Relaxed structures from a DFT study of C on B's site beside a vacancy of N in free-standing monolayer h-BN

They can include metastable forms and reference structures, such as a clean host or a free molecule. Learned potentials proposed many of the starting structures, and made any amorphous part.

A slab (B80CN80, charge +2), relaxed in r2SCAN+rVV10:
161
Lattice="22.4948 0 0 -11.2474 19.4811 0 0 0 16" pbc="T T F"
B 4.996 -0.001 8.006
B 7.497 0.001 8.009
B 9.998 0.001 8.007
B 12.498 0.001 8.002
B 14.999 0.001 7.997
B 17.5 -0.001 7.994
N 2.484 1.427 8
N 4.991 1.441 8.007
N 7.494 1.443 8.012
N 9.996 1.443 8.012
N 12.499 1.443 8.006
N 15.002 1.443 7.999
N 17.505 1.441 7.995
N 20.012 1.427 7.993
B 1.382 2.229 7.996
B 3.781 2.176 8.003
B 6.26 2.169 8.01
B 8.752 2.166 8.013
B 11.248 2.166 8.011
B 13.743 2.166 8.004
B 16.236 2.169 7.997
B 18.715 2.176 7.993
B 21.114 2.229 7.992
N -1.227 3.592 7.99
N 1.228 3.592 7.993
N 3.746 3.603 8.002
N 6.247 3.606 8.011
N 8.748 3.607 8.016
N 11.248 3.607 8.014
N 13.748 3.607 8.007
N 16.249 3.606 7.998
N 18.75 3.603 7.992
B 2.526 4.346 7.996
B 5.015 4.337 8.005
B 7.507 4.332 8.013
B 10.001 4.33 8.015
B 12.495 4.33 8.011
B 14.989 4.332 8.003
B 17.481 4.337 7.995
B 19.97 4.345 7.99
B 0 4.358 7.99
N -2.496 5.765 7.988
N 0 5.767 7.988
N 2.497 5.765 7.993
N 4.999 5.77 8.003
N 7.499 5.771 8.012
N 9.998 5.771 8.016
N 12.498 5.771 8.012
N 14.997 5.771 8.003
N 17.497 5.77 7.994
B -1.255 6.506 7.987
B 1.256 6.506 7.989
B 3.76 6.5 7.997
B 6.257 6.497 8.007
B 8.753 6.494 8.014
B 11.248 6.493 8.014
B 13.743 6.494 8.007
B 16.238 6.497 7.998
B 18.735 6.5 7.99
N -3.749 7.934 7.989
N -1.25 7.933 7.985
N 1.251 7.933 7.987
N 3.75 7.934 7.994
N 6.25 7.935 8.004
N 8.749 7.935 8.011
N 11.248 7.935 8.012
N 13.747 7.935 8.007
N 16.246 7.935 7.998
B -2.504 8.664 7.987
B 0 8.664 7.985
B 2.505 8.664 7.989
B 5.005 8.661 7.997
B 7.503 8.658 8.006
B 10 8.655 8.011
B 12.496 8.655 8.009
B 14.993 8.658 8.002
B 17.491 8.661 7.993
N -5.001 10.101 7.993
N -2.501 10.1 7.987
N 0 10.099 7.984
N 2.502 10.1 7.987
N 5.002 10.101 7.994
N 7.5 10.1 8.002
N 9.999 10.099 8.008
N 12.497 10.099 8.007
N 14.996 10.1 8.001
B -3.753 10.825 7.99
B -1.251 10.826 7.986
B 1.252 10.826 7.985
B 3.753 10.825 7.989
B 6.253 10.822 7.997
B 8.75 10.817 8.004
B 11.248 10.814 8.006
B 13.746 10.817 8.004
B 16.243 10.822 7.998
N -6.253 12.268 7.998
N -3.753 12.267 7.992
N -1.251 12.267 7.987
N 1.252 12.267 7.985
N 3.754 12.267 7.987
N 6.254 12.268 7.993
N 8.75 12.264 8
N 11.248 12.263 8.004
N 13.745 12.264 8.003
B -5.002 12.987 7.996
B -2.501 12.989 7.991
B 0 12.99 7.987
B 2.502 12.989 7.986
B 5.003 12.987 7.99
B 7.503 12.983 7.996
B 9.998 12.973 8.001
B 12.498 12.973 8.003
B 14.993 12.983 8.001
N -7.508 14.437 8.001
N -5.007 14.435 7.998
N -2.504 14.433 7.994
N 0 14.433 7.99
N 2.505 14.434 7.987
N 5.008 14.435 7.989
N 7.509 14.437 7.993
N 10 14.428 7.999
N 12.495 14.428 8.001
B -6.253 15.149 8.001
B 6.254 15.149 7.991
B 8.755 15.144 7.995
B 11.248 15.121 8
B 13.741 15.144 8.001
B -3.752 15.152 7.998
B -1.251 15.154 7.994
B 1.251 15.154 7.99
B 3.753 15.152 7.988
N -8.77 16.611 8.001
N -6.265 16.601 8.002
N -3.759 16.599 8.002
N -1.253 16.598 7.998
N 1.254 16.598 7.993
N 3.76 16.599 7.99
N 6.266 16.601 7.991
N 8.771 16.611 7.994
N 11.248 16.589 7.998
B -7.505 17.308 8.002
B -5.003 17.316 8.004
B -2.501 17.318 8.002
B 0 17.318 7.998
B 2.502 17.318 7.994
B 5.004 17.316 7.991
B 7.506 17.308 7.993
B 10.019 17.289 7.996
B 12.477 17.29 7.999
N -10.082 18.802 7.998
N -7.535 18.764 8.003
N -5.016 18.763 8.007
N -2.507 18.762 8.007
N 0 18.761 8.003
N 2.508 18.762 7.997
N 5.017 18.763 7.993
N 7.536 18.764 7.993
N 10.083 18.802 7.995
B -8.754 19.474 8.001
B 8.755 19.474 7.994
C 11.248 19.469 7.996

A slab (B80CN80), relaxed in r2SCAN+rVV10:
161
Lattice="22.4948 0 0 -11.2474 19.4811 0 0 0 16" pbc="T T F"
B 9.985 0.002 7.646
B 12.512 0.002 7.647
N 2.299 1.441 7.645
N 7.448 1.443 7.635
N 9.983 1.443 7.624
N 12.513 1.443 7.624
N 15.048 1.443 7.634
N 20.197 1.441 7.645
B -0.989 2.201 7.578
B 0.99 2.201 7.58
B 3.613 2.152 7.637
B 6.178 2.155 7.636
B 8.717 2.156 7.625
B 11.248 2.156 7.619
B 13.779 2.156 7.622
B 16.318 2.155 7.631
B 18.883 2.152 7.633
N 3.693 3.596 7.637
N 6.207 3.596 7.629
N 8.727 3.597 7.624
N 11.248 3.597 7.619
N 13.769 3.597 7.617
N 16.289 3.596 7.617
N 18.803 3.596 7.626
B 4.956 4.314 7.645
B 7.47 4.313 7.636
B 9.988 4.313 7.631
B 12.508 4.313 7.626
B 15.026 4.313 7.623
B 17.54 4.314 7.63
N 12.504 5.755 7.649
N 15.015 5.757 7.644
B 4.924 0.004 7.713
B 7.457 0.003 7.664
B 15.04 0.003 7.668
B 17.572 0.004 7.719
N 4.899 1.443 7.654
N 17.598 1.443 7.653
N -1.209 3.635 7.68
N 1.21 3.635 7.686
B -2.462 4.336 7.675
B 2.463 4.336 7.686
B 0.001 4.397 7.697
N -2.484 5.785 7.698
N 0.001 5.824 7.724
N 2.485 5.785 7.714
N 4.976 5.762 7.677
N 7.481 5.757 7.663
N 9.992 5.755 7.657
N 17.52 5.762 7.654
B -3.734 6.498 7.685
B -1.25 6.528 7.719
B 1.251 6.527 7.729
B 3.735 6.498 7.707
B 6.231 6.48 7.686
B 8.738 6.475 7.679
B 11.248 6.473 7.672
B 13.758 6.475 7.663
B 16.265 6.48 7.663
N -3.743 7.944 7.704
N 3.744 7.944 7.73
N 6.24 7.926 7.722
N 8.742 7.918 7.719
N 11.248 7.916 7.713
N 13.754 7.918 7.701
N 16.256 7.926 7.693
N -1.25 7.967 7.729
N 1.251 7.967 7.739
B 7.492 8.643 7.74
B 9.995 8.636 7.739
B 12.501 8.636 7.729
B 15.004 8.643 7.714
B -4.994 8.658 7.709
B -2.5 8.679 7.722
B 0.001 8.685 7.738
B 2.501 8.678 7.742
B 4.995 8.658 7.738
N -4.997 10.104 7.731
N -2.501 10.121 7.731
N 0.001 10.127 7.742
N 15.001 10.087 7.749
B -3.752 10.836 7.737
B -1.251 10.845 7.738
B 1.252 10.845 7.749
N -3.754 12.28 7.747
N -1.252 12.288 7.739
N 1.253 12.288 7.749
B -2.504 13.005 7.741
B 0.001 13.008 7.74
N -2.508 14.449 7.736
N 0.001 14.451 7.73
B -3.763 15.167 7.746
B -1.254 15.169 7.722
B 1.256 15.169 7.729
N -3.772 16.611 7.728
N -1.257 16.612 7.7
N 1.259 16.612 7.705
N 3.773 16.611 7.743
B -5.031 17.329 7.743
B -2.517 17.329 7.696
B 0.001 17.329 7.686
B 2.518 17.329 7.705
N -5.053 18.771 7.702
N -2.525 18.77 7.665
N 0.001 18.77 7.656
N 2.527 18.77 7.67
N 5.055 18.771 7.71
N 2.502 10.121 7.752
N 4.998 10.103 7.763
N 7.495 10.087 7.777
N 9.996 10.079 7.785
N 12.5 10.079 7.774
B -6.248 10.819 7.752
B 3.753 10.836 7.764
B 6.249 10.818 7.783
B 8.746 10.802 7.801
B 11.248 10.797 7.804
B 13.75 10.802 7.781
N 8.747 12.245 7.838
N 11.248 12.239 7.849
N 13.749 12.246 7.818
N -6.251 12.264 7.776
N 3.755 12.28 7.773
N 6.252 12.264 7.807
B -5.006 12.996 7.765
B 2.506 13.005 7.759
B 5.007 12.996 7.793
B 7.503 12.978 7.834
B 14.993 12.978 7.809
N -7.507 14.423 7.829
N -5.012 14.442 7.771
N 2.509 14.449 7.751
N 5.013 14.442 7.796
B -6.265 15.16 7.801
B 3.764 15.167 7.765
B 6.267 15.16 7.823
N -6.281 16.607 7.799
N 6.283 16.607 7.816
B -7.538 17.326 7.841
B 5.032 17.329 7.757
N -7.585 18.774 7.811
N 7.586 18.774 7.819
B 2.392 0.017 7.868
B 20.105 0.017 7.871
B 9.998 12.958 7.865
B 12.499 12.958 7.855
N 7.508 14.423 7.852
N 9.999 14.399 7.905
N 12.498 14.399 7.896
B 8.759 15.135 7.887
B 11.248 15.104 7.937
B 13.738 15.135 7.872
N -8.771 16.581 7.887
N 8.773 16.581 7.899
B 7.539 17.326 7.854
N 11.248 16.541 8.002
B 10.026 17.273 7.981
B 12.471 17.273 7.976
N -10.082 18.724 8.102
N 10.084 18.724 8.105
C 11.249 19.4 8.422

A slab (B80CN80, charge +1, net moment 1 μB), relaxed in r2SCAN+rVV10:
161
Lattice="22.4948 0 0 -11.2474 19.4811 0 0 0 16" pbc="T T F"
B 4.951 0.008 7.943
B 7.47 0.006 7.942
B 9.989 0.004 7.943
B 12.507 0.004 7.94
B 15.025 0.005 7.936
B 17.545 0.008 7.941
N 4.923 1.447 7.925
N 7.461 1.445 7.93
N 9.986 1.445 7.932
N 12.509 1.444 7.926
N 15.035 1.445 7.92
N 17.573 1.447 7.918
N 2.347 1.452 7.914
N 20.149 1.452 7.911
B -1.1 2.22 7.879
B 1.101 2.221 7.88
B 3.665 2.17 7.91
B 6.204 2.163 7.919
B 8.728 2.161 7.923
B 11.248 2.16 7.921
B 13.768 2.161 7.914
B 16.292 2.163 7.909
B 18.831 2.17 7.904
N -1.218 3.635 7.893
N 1.219 3.635 7.895
N 3.709 3.605 7.897
N 6.219 3.602 7.904
N 8.733 3.601 7.906
N 11.248 3.6 7.904
N 13.763 3.6 7.898
N 16.277 3.601 7.893
N 18.787 3.604 7.891
B -2.484 4.349 7.893
B 2.485 4.35 7.896
B 4.976 4.327 7.897
B 7.482 4.321 7.899
B 9.992 4.318 7.898
B 12.503 4.318 7.894
B 15.013 4.32 7.89
B 17.52 4.326 7.889
B 0.001 4.397 7.89
N -2.488 5.786 7.892
N 0.001 5.814 7.889
N 2.49 5.786 7.891
N 4.984 5.767 7.89
N 7.487 5.761 7.89
N 9.994 5.759 7.887
N 12.502 5.759 7.884
N 15.009 5.761 7.882
N 17.512 5.767 7.886
B -3.743 6.504 7.889
B -1.252 6.528 7.888
B 1.254 6.528 7.886
B 3.745 6.504 7.887
B 6.24 6.487 7.888
B 8.743 6.48 7.887
B 11.248 6.477 7.884
B 13.753 6.479 7.881
B 16.256 6.487 7.884
N -3.745 7.944 7.89
N 3.746 7.944 7.883
N 6.242 7.929 7.886
N 8.744 7.922 7.885
N 11.248 7.919 7.882
N 13.752 7.921 7.881
N 16.254 7.929 7.885
N -1.25 7.961 7.886
N 1.251 7.961 7.879
B 7.495 8.645 7.887
B 9.996 8.638 7.885
B 12.499 8.638 7.882
B 15.001 8.645 7.884
B -4.997 8.66 7.89
B -2.502 8.678 7.891
B 0.001 8.684 7.883
B 2.503 8.678 7.88
B 4.998 8.66 7.884
N -4.997 10.103 7.896
N -2.5 10.118 7.9
N 0.001 10.122 7.89
N 2.502 10.118 7.884
N 4.998 10.103 7.887
N 7.496 10.089 7.891
N 9.997 10.081 7.888
N 12.499 10.081 7.884
N 15 10.089 7.887
B -3.752 10.834 7.903
B -1.251 10.842 7.902
B 1.252 10.842 7.895
B 3.753 10.834 7.891
B 6.249 10.817 7.893
B 8.747 10.8 7.894
B 11.248 10.794 7.888
B 13.749 10.8 7.887
B 16.247 10.817 7.894
N 8.747 12.245 7.903
N 11.248 12.239 7.894
N 13.749 12.245 7.891
N -6.25 12.262 7.901
N -3.753 12.277 7.913
N -1.251 12.284 7.918
N 1.252 12.284 7.913
N 3.754 12.277 7.907
N 6.251 12.262 7.906
B -5.003 12.992 7.913
B -2.503 13.002 7.923
B 0.001 13.005 7.924
B 2.504 13.002 7.92
B 5.005 12.992 7.916
B 7.5 12.971 7.913
B 9.997 12.95 7.905
B 12.499 12.95 7.896
B 14.996 12.971 7.9
N -7.504 14.42 7.911
N -5.01 14.44 7.925
N -2.507 14.446 7.936
N 0.001 14.448 7.941
N 2.508 14.446 7.94
N 5.011 14.44 7.936
N 7.505 14.42 7.931
N 9.997 14.397 7.919
N 12.498 14.398 7.908
B 8.752 15.12 7.933
B 11.248 15.088 7.924
B 13.744 15.12 7.917
B -6.26 15.153 7.926
B -3.759 15.164 7.936
B -1.253 15.167 7.944
B 1.254 15.167 7.946
B 3.76 15.163 7.945
B 6.261 15.153 7.942
N -8.764 16.575 7.937
N -6.277 16.605 7.943
N -3.769 16.609 7.946
B -5.021 17.326 7.947
B -2.511 17.328 7.949
N -5.043 18.771 7.946
N -2.52 18.77 7.947
N 0 18.769 7.947
N 2.521 18.77 7.945
N 5.044 18.771 7.945
B 2.437 0.018 7.977
B 20.059 0.018 7.978
N 11.248 16.539 7.952
N -1.256 16.61 7.951
N 1.257 16.61 7.954
N 3.77 16.609 7.954
N 6.278 16.605 7.957
N 8.765 16.575 7.952
B 10.015 17.239 7.97
B 12.481 17.239 7.963
B -7.524 17.316 7.952
B 0 17.328 7.952
B 2.512 17.328 7.952
B 5.022 17.326 7.954
B 7.525 17.316 7.963
N -10.074 18.716 8.031
N 10.075 18.716 8.034
N -7.571 18.773 7.963
N 7.573 18.773 7.966
C 11.248 19.33 8.122

A slab (B80CN80, charge +2), relaxed in HSE06:
161
Lattice="22.4557 0 0 -11.2278 19.4472 0 0 0 16" pbc="T T F"
N 8.732 3.6 7.945
B 9.983 4.322 7.945
N 9.981 5.76 7.943
B 11.228 6.482 7.947
N 11.228 7.921 7.948
B 7.484 0 7.962
B 9.98 0 7.97
B 12.476 0 7.993
B 14.972 0 8.019
N 2.485 1.423 7.999
N 4.985 1.438 7.971
N 7.482 1.44 7.954
N 9.979 1.44 7.957
N 12.477 1.44 7.98
N 14.974 1.44 8.011
N 17.471 1.438 8.034
N 19.971 1.423 8.039
B 1.39 2.225 8.018
B 3.777 2.171 7.988
B 6.25 2.164 7.962
B 8.738 2.162 7.95
B 11.228 2.161 7.962
B 13.718 2.162 7.991
B 16.205 2.164 8.021
B 18.679 2.171 8.039
B 21.065 2.226 8.04
N -1.226 3.583 8.048
N 1.225 3.583 8.031
N 3.74 3.596 7.997
N 6.237 3.599 7.963
N 11.228 3.6 7.952
N 13.724 3.6 7.982
N 16.219 3.6 8.017
N 18.716 3.596 8.042
B 0 4.349 8.045
B 2.521 4.336 8.02
B 5.007 4.329 7.983
B 7.494 4.324 7.953
B 12.473 4.322 7.962
B 14.962 4.324 7.996
B 17.449 4.329 8.03
B 19.934 4.337 8.048
N 2.493 5.753 8.031
N 4.991 5.759 7.992
N 7.486 5.76 7.957
N 12.475 5.76 7.956
N 14.97 5.76 7.991
N 17.465 5.759 8.028
B 1.254 6.493 8.047
B 3.754 6.488 8.017
B 6.246 6.486 7.978
B 8.737 6.483 7.95
B 13.719 6.483 7.97
B 16.209 6.486 8.007
B 18.702 6.488 8.04
N -3.744 7.919 8.038
N 3.744 7.919 8.027
N 6.239 7.921 7.988
N 8.733 7.921 7.956
N 13.722 7.921 7.967
N 16.217 7.921 8.002
B -2.5 8.647 8.047
B 2.5 8.647 8.044
B 4.996 8.645 8.012
B 7.489 8.642 7.976
B 9.982 8.64 7.953
B 12.474 8.64 7.956
B 14.966 8.642 7.982
B 17.46 8.645 8.018
N -4.993 10.083 8.012
N -2.497 10.081 8.042
N 2.497 10.081 8.049
N 4.993 10.083 8.022
N 7.487 10.082 7.987
N 9.981 10.081 7.961
N 12.475 10.081 7.958
N 14.969 10.082 7.978
B -3.746 10.805 8.023
B -1.249 10.806 8.047
B 3.747 10.805 8.039
B 6.242 10.803 8.009
B 8.734 10.798 7.978
B 11.228 10.796 7.961
B 13.721 10.798 7.967
B 16.214 10.803 7.992
N -6.243 12.246 7.987
N -3.747 12.245 8.014
N -1.249 12.244 8.038
N 1.249 12.244 8.05
N 3.747 12.245 8.043
N 6.243 12.246 8.019
N 8.735 12.243 7.989
N 11.228 12.242 7.969
N 13.721 12.243 7.969
B -4.994 12.964 7.996
B -2.497 12.965 8.021
B 0 12.966 8.04
B 2.498 12.965 8.046
B 4.994 12.964 8.034
B 7.489 12.961 8.009
B 9.981 12.951 7.984
B 12.475 12.951 7.971
B 14.967 12.961 7.977
N -7.496 14.412 7.976
N -4.999 14.409 7.988
N -2.5 14.407 8.009
N 0 14.407 8.029
N 2.5 14.407 8.042
N 4.999 14.409 8.038
N 7.496 14.412 8.019
N 9.983 14.403 7.995
N 12.473 14.403 7.978
B -6.243 15.122 7.98
B -3.746 15.125 7.993
B -1.249 15.126 8.012
B 1.249 15.126 8.031
B 3.746 15.125 8.039
B 6.243 15.122 8.032
B 8.74 15.119 8.012
B 11.228 15.097 7.99
B 13.716 15.119 7.978
N -8.756 16.584 7.983
N -6.255 16.572 7.976
N -3.753 16.569 7.981
N -1.251 16.568 7.998
N 1.251 16.568 8.019
N 3.753 16.57 8.035
N 6.255 16.572 8.036
N 8.756 16.584 8.021
N 11.228 16.562 8
B -7.492 17.277 7.979
B -4.994 17.284 7.974
B -2.497 17.286 7.982
B 0 17.287 8.001
B 2.497 17.286 8.023
B 4.995 17.284 8.035
B 7.493 17.277 8.031
B 10.002 17.263 8.014
B 12.454 17.263 7.995
N -7.522 18.731 7.98
N -5.007 18.729 7.966
N -2.502 18.728 7.968
N 0 18.728 7.986
N 2.503 18.728 8.012
N 5.008 18.729 8.031
N 7.522 18.731 8.035
N -10.067 18.773 8.003
N 10.068 18.773 8.023
C -11.227 19.443 8.017
B -8.739 19.438 7.994
B -6.24 19.445 7.972
B 6.241 19.445 8.034
B 8.74 19.437 8.033
N -2.493 5.754 8.051
N 0 5.754 8.054
B -1.254 6.493 8.056
N -1.248 7.917 8.057
N 1.249 7.917 8.054
B 0 8.648 8.057
N 0 10.08 8.056
B 1.249 10.806 8.053

A slab (B80CN80, charge +1, net moment 1 μB), relaxed in HSE06:
161
Lattice="22.4557 0 0 -11.2278 19.4472 0 0 0 16" pbc="T T F"
B 2.429 0.02 8.018
B 4.939 0.009 8.019
B 7.455 0.006 8.019
B 9.971 0.004 8.019
B 12.486 0.004 8.019
B 15.001 0.006 8.02
B 17.517 0.009 8.019
B 20.027 0.02 8.017
N 4.909 1.445 8.011
N 7.445 1.443 8.013
N 9.968 1.442 8.015
N 12.488 1.442 8.016
N 15.012 1.443 8.015
N 17.547 1.445 8.012
N 2.333 1.452 8.009
N 20.124 1.452 8.009
B -1.082 2.224 8.004
B 1.082 2.224 8.003
B 3.651 2.166 8.005
B 6.189 2.159 8.008
B 8.711 2.156 8.01
B 11.228 2.156 8.012
B 13.745 2.156 8.012
B 16.267 2.159 8.009
B 18.806 2.166 8.006
N -1.216 3.634 7.997
N 1.216 3.634 7.996
N 3.7 3.599 7.996
N 6.206 3.595 7.998
N 8.717 3.593 8
N 11.228 3.593 8.002
N 13.74 3.593 8.002
N 16.25 3.595 8
N 18.756 3.599 7.998
B -2.479 4.344 7.996
B 2.479 4.344 7.994
B 4.965 4.318 7.993
B 7.468 4.312 7.994
B 9.974 4.309 7.996
B 12.482 4.309 7.997
B 14.989 4.312 7.997
B 17.491 4.318 7.996
B 0 4.395 7.996
N 7.473 5.75 7.985
N 9.976 5.747 7.985
N 12.481 5.747 7.987
N 14.984 5.75 7.988
N -2.484 5.778 7.995
N 0 5.809 7.996
N 2.485 5.778 7.991
N 4.974 5.757 7.986
N 17.483 5.756 7.99
B -3.737 6.493 7.992
B -1.251 6.52 7.995
B 1.251 6.52 7.993
B 3.738 6.493 7.987
B 6.228 6.474 7.983
B 8.727 6.466 7.981
B 11.228 6.464 7.982
B 13.73 6.466 7.984
B 16.228 6.474 7.987
N -3.738 7.931 7.99
N 3.739 7.931 7.987
N 6.231 7.914 7.98
N 8.728 7.906 7.976
N 11.228 7.903 7.976
N 13.728 7.906 7.979
N 16.225 7.914 7.984
N -1.248 7.95 7.994
N 1.249 7.95 7.993
B -4.989 8.645 7.987
B 4.989 8.645 7.985
B 7.482 8.628 7.978
B 9.979 8.62 7.975
B 12.478 8.62 7.977
B 14.975 8.628 7.982
B -2.498 8.664 7.993
B 0 8.671 7.995
B 2.499 8.664 7.992
N -4.989 10.085 7.99
N -2.496 10.101 7.995
N 0 10.107 7.998
N 2.497 10.101 7.997
N 4.989 10.085 7.99
N 7.482 10.069 7.981
N 9.979 10.061 7.977
N 12.478 10.061 7.979
N 14.974 10.069 7.984
B -3.745 10.816 7.996
B -1.249 10.825 8
B 1.25 10.825 8.001
B 3.746 10.816 7.997
B 6.238 10.797 7.989
B 8.731 10.779 7.983
B 11.228 10.772 7.982
B 13.725 10.779 7.986
B 16.218 10.797 7.991
N -6.238 12.239 8.001
N 6.239 12.239 7.998
N 8.731 12.221 7.991
N 11.228 12.214 7.992
N 13.726 12.221 7.996
N -3.747 12.257 8.004
N -1.249 12.264 8.007
N 1.25 12.264 8.008
N 3.747 12.257 8.005
B 7.486 12.946 8
B 9.979 12.924 7.997
B 12.478 12.924 8
B 14.97 12.946 8.004
B -4.995 12.97 8.007
B -2.499 12.981 8.01
B 0 12.984 8.011
B 2.5 12.981 8.011
B 4.996 12.97 8.006
N -7.49 14.392 8.015
N -5.002 14.415 8.016
N -2.503 14.422 8.016
N 0 14.424 8.017
N 2.504 14.422 8.016
N 5.003 14.415 8.014
N 7.491 14.392 8.01
N 9.979 14.368 8.009
N 12.477 14.368 8.012
B -6.249 15.126 8.019
B -3.753 15.138 8.019
B -1.251 15.142 8.018
B 1.252 15.142 8.018
B 3.753 15.138 8.017
B 6.25 15.126 8.015
B 8.736 15.089 8.014
B 11.228 15.056 8.015
B 13.72 15.089 8.018
N -8.748 16.54 8.025
N 8.748 16.54 8.021
N 11.228 16.504 8.023
N -6.267 16.576 8.024
N -3.763 16.581 8.021
N -1.255 16.582 8.019
N 1.255 16.582 8.019
N 3.764 16.581 8.02
N 6.268 16.576 8.021
B 9.996 17.2 8.022
B 12.461 17.2 8.024
B -7.512 17.286 8.024
B -5.013 17.297 8.023
B -2.508 17.298 8.02
B 0 17.298 8.019
B 2.509 17.298 8.02
B 5.014 17.297 8.021
B 7.513 17.286 8.021
N -10.057 18.674 8.021
N -7.562 18.74 8.022
N -5.037 18.739 8.022
N -2.517 18.738 8.02
N 0 18.737 8.019
N 2.518 18.738 8.021
N 5.038 18.739 8.022
N 7.563 18.74 8.021
N 10.057 18.674 8.021
C 11.228 19.276 8.02

A slab (B80CN80), relaxed in HSE06:
161
Lattice="22.4557 0 0 -11.2278 19.4472 0 0 0 16" pbc="T T F"
B -0.986 2.205 7.596
B 0.986 2.205 7.596
B 4.913 0.005 7.747
B 7.442 0.004 7.727
B 9.967 0.003 7.728
B 12.489 0.003 7.728
B 15.014 0.004 7.727
B 17.543 0.005 7.747
N 2.29 1.441 7.669
N 4.887 1.442 7.694
N 7.433 1.441 7.701
N 9.964 1.441 7.709
N 12.492 1.441 7.709
N 15.022 1.441 7.701
N 17.569 1.442 7.695
N 20.166 1.441 7.669
B 3.603 2.149 7.666
B 18.853 2.149 7.666
B 6.165 2.151 7.686
B 8.701 2.152 7.698
B 11.228 2.152 7.704
B 13.755 2.152 7.698
B 16.291 2.151 7.687
N -1.208 3.634 7.679
N 1.209 3.634 7.678
N 3.685 3.591 7.656
N 6.196 3.59 7.67
N 8.711 3.59 7.688
N 11.228 3.591 7.695
N 13.745 3.59 7.688
N 16.26 3.59 7.672
N 18.771 3.591 7.657
B -2.46 4.333 7.687
B 2.46 4.333 7.686
B 4.946 4.307 7.669
B 7.456 4.305 7.681
B 9.97 4.304 7.693
B 12.486 4.304 7.693
B 15 4.305 7.683
B 17.51 4.307 7.671
B 0 4.394 7.688
N 7.468 5.746 7.689
N 9.974 5.744 7.697
N 12.482 5.744 7.698
N 14.988 5.746 7.691
N -2.48 5.778 7.71
N 0 5.818 7.715
N 2.48 5.778 7.707
N 4.967 5.752 7.687
N 17.489 5.752 7.69
B -3.729 6.488 7.71
B -1.248 6.519 7.724
B 1.249 6.519 7.722
B 3.729 6.488 7.706
B 6.22 6.469 7.697
B 8.722 6.462 7.7
B 11.228 6.461 7.704
B 13.734 6.462 7.702
B 16.236 6.469 7.7
N -3.737 7.931 7.73
N 3.737 7.931 7.726
N 6.228 7.912 7.717
N 8.726 7.904 7.717
N 11.228 7.901 7.719
N 13.73 7.903 7.719
N 16.228 7.912 7.721
N -1.248 7.955 7.741
N 1.249 7.955 7.74
B -4.985 8.644 7.735
B 4.986 8.644 7.731
B 7.478 8.627 7.726
B 9.977 8.62 7.726
B 12.479 8.62 7.728
B 14.978 8.627 7.729
B -2.496 8.665 7.745
B 0 8.673 7.749
B 2.497 8.665 7.742
N 7.481 10.069 7.745
N 9.978 10.06 7.744
N 12.478 10.06 7.746
N 14.975 10.069 7.748
N -5.046 18.739 7.747
N -2.522 18.738 7.738
N 0 18.738 7.739
N 2.522 18.738 7.738
N 5.047 18.739 7.747
N -4.989 10.086 7.754
N -2.497 10.105 7.761
N 0 10.111 7.764
N 2.497 10.105 7.759
N 4.989 10.086 7.751
B -3.746 10.818 7.764
B -1.249 10.828 7.769
B 1.25 10.828 7.768
B 3.746 10.818 7.762
B 6.238 10.799 7.756
B 8.731 10.782 7.753
B 11.228 10.776 7.754
B 13.726 10.782 7.755
B 16.218 10.799 7.759
N -6.24 12.242 7.774
N 6.24 12.242 7.771
N 8.731 12.223 7.769
N 11.228 12.216 7.774
N 13.725 12.223 7.773
N -3.748 12.259 7.777
N -1.25 12.268 7.779
N 1.25 12.268 7.778
N 3.748 12.259 7.775
B 9.98 12.933 7.784
B 12.476 12.933 7.786
B -4.998 12.974 7.78
B -2.501 12.984 7.78
B 0 12.987 7.78
B 2.501 12.984 7.779
B 4.998 12.974 7.778
B 7.489 12.954 7.778
B 14.967 12.954 7.781
N -7.494 14.397 7.796
N -5.004 14.417 7.787
N -2.504 14.425 7.782
N 0 14.427 7.78
N 2.504 14.425 7.782
N 5.004 14.417 7.786
N 7.494 14.397 7.793
N 9.98 14.371 7.813
N 12.476 14.371 7.815
B -6.255 15.133 7.797
B -3.757 15.141 7.783
B -1.253 15.144 7.777
B 1.253 15.144 7.777
B 3.757 15.141 7.782
B 6.255 15.133 7.795
B 8.743 15.106 7.814
B 11.228 15.073 7.849
B 13.714 15.105 7.817
N -8.756 16.548 7.844
N 8.756 16.549 7.842
N -6.272 16.578 7.804
N -3.766 16.583 7.775
N -1.256 16.584 7.767
N 1.256 16.584 7.766
N 3.767 16.583 7.774
N 6.272 16.578 7.803
B -7.526 17.295 7.832
B -5.023 17.299 7.777
B -2.513 17.299 7.76
B 0 17.299 7.758
B 2.513 17.299 7.76
B 5.024 17.299 7.776
B 7.527 17.295 7.83
N -7.575 18.741 7.821
N 7.575 18.741 7.82
B 2.382 0.015 7.875
B 20.074 0.015 7.875
N 11.228 16.505 7.926
B 10.008 17.236 7.929
B 12.448 17.235 7.929
N -10.068 18.679 8.085
N 10.068 18.679 8.085
C 11.228 19.345 8.404
